Relaxed structures: Ta3S2

One point defect at a time was put into Ta3S2: C interstitial; O interstitial. The perfect cell has 25 atoms. Its lattice was held, and the atoms relaxed.

Ta3S2 (I4/mmm), relaxed in r2SCAN+D3(BJ):
{"group": "I4/mmm", "cell": {"a": 3.307, "c": 15.488}, "sites": [["S", "4e", 0, 0, 0.1706], ["Ta", "2a", 0, 0, 0], ["Ta", "4e", 0, 0, 0.3948]]}

Ta3S2 (I4/mmm), relaxed in rVV10:
{"group": "I4/mmm", "cell": {"a": 3.352, "c": 16.136}, "sites": [["S", "4e", 0, 0, 0.1675], ["Ta", "2a", 0, 0, 0], ["Ta", "4e", 0, 0, 0.3993]]}

A neutral C interstitial in Ta3S2 (I4/mmm), 25-atom cell, relaxed in r2SCAN+D3(BJ):
26
Lattice="-6.6145 3.3073 0 -3.3073 -6.6145 0 4.9609 1.6536 7.7441" pbc="T T T"
Ta -8.307 -1.916 1.632
Ta -4.918 -1.772 1.629
Ta -1.541 -1.782 1.55
Ta -1.47 1.418 1.621
Ta -4.922 1.49 1.577
C 0.083 -0.448 2.002
S -3.23 -3.303 2.541
S -6.548 -3.491 2.571
S -6.612 -0.198 2.607
S -3.218 -0.099 2.616
S 0.065 0.543 3.407
S -4.902 -1.697 4.956
S -1.599 -1.684 5.039
S 1.727 -1.686 5.007
S -1.67 1.715 5.185
S 1.779 1.713 5.178
Ta 0.103 -3.289 6.041
Ta -3.255 -0.027 6.019
Ta 0.064 -0.007 5.958
Ta -3.232 -3.304 6.082
Ta -3.285 3.327 6.083
Ta -4.89 -1.711 7.6
Ta -1.573 -1.724 7.699
Ta 1.708 -1.726 7.681
Ta -1.607 1.543 7.716
Ta 1.717 1.578 7.727

A neutral C interstitial in Ta3S2 (I4/mmm), 25-atom cell, relaxed in rVV10:
26
Lattice="-6.7045 3.3523 0 -3.3523 -6.7045 0 5.0284 1.6761 8.068" pbc="T T T"
Ta -4.992 -1.784 1.609
Ta -1.555 -1.781 1.558
Ta -1.483 1.436 1.644
Ta -4.995 1.535 1.58
Ta -8.424 -1.94 1.657
C 0.085 -0.418 2.054
S -6.625 -3.535 2.632
S -3.272 -3.308 2.589
S -6.703 -0.199 2.667
S -3.283 -0.091 2.663
S 0.067 0.568 3.501
S -4.966 -1.736 5.224
S -1.625 -1.718 5.302
S 1.756 -1.714 5.281
S -1.682 1.708 5.433
S 1.8 1.721 5.421
Ta 0.064 -0.021 6.295
Ta -3.275 -3.363 6.398
Ta 0.101 -3.349 6.358
Ta -3.305 -0.045 6.354
Ta -3.32 3.35 6.391
Ta -4.959 -1.737 7.924
Ta -1.594 -1.755 8.024
Ta 1.735 -1.753 8.009
Ta -1.635 1.564 8.037
Ta 1.745 1.604 8.042

A neutral O interstitial in Ta3S2 (I4/mmm), 25-atom cell, relaxed in r2SCAN+D3(BJ):
26
Lattice="-6.6145 3.3073 0 -3.3073 -6.6145 0 4.9609 1.6536 7.7441" pbc="T T T"
Ta -6.595 -3.353 0.029
Ta -3.269 0.038 0.001
Ta -6.606 0.079 0.055
Ta -1.699 -4.942 1.693
Ta -4.901 -1.633 1.695
Ta -4.952 1.679 1.741
Ta -1.65 -1.622 1.763
Ta -1.641 1.669 1.781
S -3.298 -3.287 2.626
S -6.609 -3.24 2.618
S -6.6 -0.012 2.639
S -3.326 0.026 2.679
S 0.032 0.009 2.675
S -1.622 1.816 4.698
S -1.717 -1.806 4.764
S 1.678 -1.625 4.936
S -4.984 -1.63 5.02
S 1.72 1.674 5.039
Ta -3.315 -3.305 5.971
Ta -0.041 -3.213 6.029
Ta -3.43 0.006 5.989
Ta -3.193 3.253 6.035
Ta 0.247 0.048 6.097
O -1.61 0.03 6.692
Ta 1.66 -4.938 7.736
Ta 1.682 -1.64 7.73

A neutral O interstitial in Ta3S2 (I4/mmm), 25-atom cell, relaxed in rVV10:
26
Lattice="-6.7045 3.3523 0 -3.3523 -6.7045 0 5.0284 1.6761 8.068" pbc="T T T"
Ta -6.69 -3.374 0.022
Ta -3.306 0.044 -0.001
Ta -6.682 0.056 0.053
Ta -1.705 -5.024 1.679
Ta -4.969 -1.636 1.68
Ta -1.655 -1.643 1.708
Ta -5.009 1.708 1.728
Ta -1.656 1.704 1.747
S -6.687 -3.278 2.687
S -3.325 -3.319 2.657
S -6.691 -0.006 2.705
S -3.359 0.035 2.729
S 0.036 0.009 2.735
S -1.597 1.923 4.917
S -1.756 -1.909 5.031
S 1.693 -1.654 5.233
S -5.078 -1.641 5.338
S 1.768 1.667 5.343
Ta -3.365 -3.365 6.304
Ta -0.07 -3.246 6.366
Ta -3.541 -0.001 6.385
Ta 0.247 0.056 6.418
Ta -3.225 3.254 6.356
O -1.653 0.04 6.924
Ta 1.668 -5.017 8.063
Ta 1.696 -1.656 8.053
